Relaxed structures: R-3m YOF(0001) on I41/amd TiO2(101)

6 cells of YOF(0001) on 4 of TiO2(101), with [1-210] along [010]; the film is strained by +4.1% and +0.0% in the plane and −1.7% along its normal. The learned potential PET-MAD placed the film on the substrate, for up to three pairs of terminations. DFT then relaxed up to 6 Å on each side of the interface, with the rest of the substrate held and the rest of the film rigid, and the same atoms of each slab alone.

The strained slab of R-3m YOF(0001) alone (36 F, 36 O and 36 Y atoms), relaxed in r2SCAN+rVV10:
108
Lattice="3.7853 0 0 0 20.4832 0 0 0 30.24" pbc="T T F"
F 0.943 3.307 6.553
F 2.837 6.722 6.553
F 0.944 10.135 6.553
F 2.837 13.549 6.553
F 0.944 16.963 6.553
F 2.837 20.376 6.553
Y 2.837 2.234 7.579
Y 0.943 5.648 7.579
Y 2.836 9.062 7.579
Y 0.943 12.475 7.579
Y 2.836 15.889 7.579
Y 0.943 19.303 7.579
O 0.944 1.064 8.117
O 2.837 4.478 8.117
O 0.944 7.892 8.118
O 2.836 11.306 8.118
O 0.944 14.72 8.118
O 2.836 18.133 8.118
O 2.836 2.248 9.799
O 0.943 5.663 9.799
O 2.836 9.076 9.8
O 0.943 12.49 9.799
O 2.836 15.904 9.8
O 0.943 19.318 9.8
Y 0.943 1.09 10.337
Y 2.836 4.504 10.337
Y 0.943 7.918 10.337
Y 2.836 11.332 10.337
Y 0.943 14.746 10.337
Y 2.836 18.159 10.337
F 0.944 3.392 11.356
F 2.836 6.805 11.356
F 0.943 10.219 11.356
F 2.835 13.633 11.356
F 0.943 17.047 11.356
F 2.836 20.461 11.356
F 0.943 1.159 12.724
F 2.836 4.572 12.724
F 0.943 7.986 12.724
F 2.836 11.4 12.724
F 0.943 14.814 12.724
F 2.836 18.228 12.724
Y 2.835 0.022 13.741
Y 0.943 3.436 13.741
Y 2.835 6.85 13.741
Y 0.943 10.264 13.741
Y 2.835 13.677 13.741
Y 0.943 17.091 13.741
O 2.835 2.283 14.27
O 0.942 5.697 14.27
O 2.835 9.111 14.27
O 0.942 12.525 14.27
O 2.835 15.939 14.27
O 0.942 19.353 14.27
O 2.836 0.027 15.99
O 0.944 3.441 15.99
O 2.836 6.855 15.99
O 0.944 10.269 15.99
O 2.836 13.683 15.99
O 0.944 17.096 15.99
Y 2.836 2.288 16.519
Y 0.944 5.702 16.519
Y 2.836 9.116 16.519
Y 0.944 12.529 16.519
Y 2.836 15.943 16.519
Y 0.944 19.357 16.519
F 0.944 1.151 17.536
F 2.837 4.565 17.536
F 0.944 7.979 17.536
F 2.837 11.393 17.536
F 0.944 14.807 17.536
F 2.837 18.221 17.536
F 2.836 2.297 18.894
F 0.943 5.71 18.894
F 2.836 9.124 18.894
F 0.943 12.538 18.894
F 2.836 15.952 18.894
F 0.943 19.366 18.894
Y 0.944 1.188 19.925
Y 2.837 4.602 19.925
Y 0.944 8.016 19.925
Y 2.837 11.43 19.925
Y 0.944 14.844 19.925
Y 2.837 18.258 19.925
O 2.837 0.031 20.462
O 0.944 3.445 20.462
O 2.837 6.858 20.462
O 0.944 10.272 20.462
O 2.837 13.686 20.462
O 0.944 17.1 20.462
O 0.946 1.214 22.143
O 2.839 4.628 22.143
O 0.946 8.042 22.143
O 2.839 11.456 22.143
O 0.946 14.87 22.143
O 2.839 18.284 22.143
Y 2.838 0.045 22.688
Y 0.946 3.459 22.688
Y 2.838 6.873 22.688
Y 0.946 10.287 22.688
Y 2.838 13.701 22.688
Y 0.946 17.115 22.688
F 2.84 2.382 23.714
F 0.947 5.796 23.714
F 2.84 9.21 23.714
F 0.947 12.624 23.714
F 2.84 16.037 23.714
F 0.947 19.451 23.714
